Relaxed surfaces of Sc5Hf3N8 (R-3m)

Miller indices refer to the conventional cell with roughly a = 6.4 Å, c = 15.7 Å. A slab's termination, or an adsorbate's site, needn't be the most stable one. Unless it was free, the lattice is the bulk crystal's, which may come from another functional.

A (01-12) slab (9 Hf, 24 N and 15 Sc atoms), relaxed in r2SCAN with the first 16 atoms held:
48
Lattice="6.3707 0 0 0 6.3715 0 0 0 26.2969" pbc="T T F"
Sc 0 0.001 12.025
Sc 3.185 0.001 12.025
N 1.579 1.608 12.044
N 4.792 1.608 12.044
Hf 0 3.187 12.025
Sc 3.185 3.187 12.025
N 1.579 4.766 12.005
N 4.792 4.766 12.005
N 0 0.029 14.277
N 3.185 0.022 14.292
Hf 1.593 1.594 14.277
Hf 4.778 1.594 14.277
N 0 3.166 14.263
N 3.185 3.159 14.277
Sc 1.593 4.78 14.277
Sc 4.778 4.78 14.277
N 1.617 1.568 7.521
N 4.753 1.568 7.521
Sc 0 0.011 7.577
Hf 3.185 0.023 7.621
Sc 0 3.168 7.584
Sc 3.185 3.176 7.577
N 1.613 4.799 7.553
N 4.757 4.799 7.553
N 3.185 6.356 9.719
Sc 1.584 1.6 9.795
Sc 4.786 1.6 9.795
N 0 3.201 9.758
N 3.185 3.211 9.75
Hf 1.584 4.769 9.784
Hf 4.786 4.769 9.784
N 0 6.346 9.751
Sc 0 0.018 16.509
Hf 3.185 0.027 16.51
N 1.603 1.585 16.539
N 4.767 1.585 16.539
Sc 0 3.167 16.5
Sc 3.185 3.175 16.509
N 1.603 4.791 16.587
N 4.767 4.791 16.587
Sc 1.588 1.601 18.71
Sc 4.783 1.601 18.71
Hf 1.586 4.775 18.672
Hf 4.785 4.775 18.672
N 0 3.231 18.793
N 3.185 3.231 18.795
N 0 6.331 18.795
N 3.185 6.338 18.771
